Relaxed structures from a DFT study of the gas-phase ligand exchange Co(tmeda)Cl2 + AlH3 → CoH(tmeda)Cl + AlH2Cl; tmeda: tetramethylethylenediamine

They can include metastable forms and fragments. Learned potentials proposed many of the starting structures.

A free molecule (6 C, 2 Cl, 1 Co, 16 H and 2 N atoms, quartet), relaxed in ωB97X-D3(BJ):
27
pbc="F F F"
Co -1.318 -0.709 0.537
C 0.835 -0.282 2.582
H 0.064 -0.288 3.365
H 1.079 -1.324 2.342
H 1.731 0.244 2.96
N 0.298 0.387 1.385
C -0.124 1.756 1.726
H 0.733 2.346 2.101
H -0.907 1.71 2.493
H -0.563 2.254 0.853
C 1.292 0.382 0.292
H 2.072 1.147 0.467
H 1.789 -0.598 0.302
C 0.63 0.613 -1.062
H 1.398 0.65 -1.857
H 0.113 1.583 -1.064
N -0.376 -0.43 -1.353
C 0.26 -1.678 -1.806
H 0.8 -1.515 -2.757
H -0.511 -2.446 -1.944
H 0.954 -2.056 -1.045
C -1.336 0.038 -2.367
H -2.084 -0.747 -2.541
H -0.824 0.27 -3.319
H -1.861 0.926 -1.992
Cl -1.034 -2.824 1.123
Cl -3.109 0.59 0.578

The products' complex (1 Al, 6 C, 2 Cl, 1 Co, 19 H and 2 N atoms, quartet), relaxed in ωB97X-D3(BJ):
31
pbc="F F F"
Co 0.638 -0.968 -0.444
C -1.791 -1.437 1.094
H -1.083 -1.549 1.924
H -2.799 -1.214 1.488
H -1.807 -2.388 0.548
N -1.348 -0.364 0.182
C -2.332 -0.211 -0.902
H -2.442 -1.167 -1.429
H -1.98 0.532 -1.63
H -3.314 0.1 -0.5
C -1.185 0.911 0.914
H -1.303 1.733 0.195
H -1.983 1.031 1.669
C 0.179 0.995 1.583
H 0.283 0.197 2.333
H 0.282 1.963 2.109
N 1.262 0.81 0.601
C 2.552 0.622 1.283
H 3.327 0.408 0.534
H 2.835 1.529 1.849
H 2.486 -0.241 1.956
C 1.354 1.937 -0.341
H 1.502 2.893 0.195
H 0.451 2.007 -0.962
H 2.202 1.769 -1.017
Cl 1.447 -2.581 0.871
Cl -0.718 -0.391 -4.083
Al 0.579 -1.613 -2.883
H 1.504 -2.628 -3.655
H 1.448 -0.509 -1.92
H -0.248 -2.176 -1.562

An intermediate (1 Al, 6 C, 2 Cl, 1 Co, 19 H and 2 N atoms, quartet), relaxed in ωB97X-D3(BJ):
31
pbc="F F F"
Co -0.991 0.767 -0.472
C -0.187 -2.208 -0.433
H 0.105 -3.129 0.108
H -0.9 -2.472 -1.224
H 0.698 -1.781 -0.922
N -0.815 -1.237 0.473
C -2.109 -1.768 0.927
H -1.979 -2.748 1.424
H -2.576 -1.055 1.615
H -2.772 -1.892 0.059
C 0.042 -0.925 1.627
H 0.313 -1.843 2.184
H -0.542 -0.279 2.297
C 1.302 -0.209 1.172
H 1.925 0.059 2.043
H 1.908 -0.875 0.545
N 0.973 1.001 0.384
C 0.869 2.181 1.267
H 1.854 2.416 1.711
H 0.515 3.04 0.684
H 0.136 1.99 2.06
C 2.014 1.242 -0.634
H 1.789 2.169 -1.174
H 3.009 1.328 -0.161
H 2.025 0.418 -1.361
Cl -2.468 1.516 1.031
Cl -0.758 2.653 -2.076
Al -0.82 0.755 -3.258
H 0.664 0.359 -3.687
H -1.205 -0.202 -1.922
H -2.023 0.73 -4.285

The reactants' complex (1 Al, 6 C, 2 Cl, 1 Co, 19 H and 2 N atoms, quartet), relaxed in ωB97X-D3(BJ):
31
pbc="F F F"
Co -1.032 -0.914 0.456
C 0.986 -0.804 2.619
H 0.173 -0.728 3.353
H 1.113 -1.864 2.363
H 1.915 -0.406 3.064
N 0.617 -0.041 1.412
C 0.353 1.366 1.774
H 1.236 1.809 2.268
H -0.508 1.415 2.454
H 0.105 1.952 0.881
C 1.678 -0.138 0.381
H 2.501 0.563 0.605
H 2.094 -1.154 0.427
C 1.121 0.14 -1.012
H 1.929 0.077 -1.762
H 0.7 1.155 -1.056
N 0.027 -0.803 -1.346
C 0.549 -2.14 -1.688
H 1.196 -2.081 -2.582
H -0.293 -2.816 -1.883
H 1.116 -2.563 -0.849
C -0.787 -0.29 -2.465
H -1.628 -0.975 -2.64
H -0.181 -0.219 -3.386
H -1.179 0.702 -2.209
Cl -1.268 -3.003 1.09
Cl -2.911 0.387 0.48
Al -2.484 2.616 -0.115
H -1.091 2.45 -0.919
H -2.299 3.332 1.302
H -3.747 2.974 -1.018
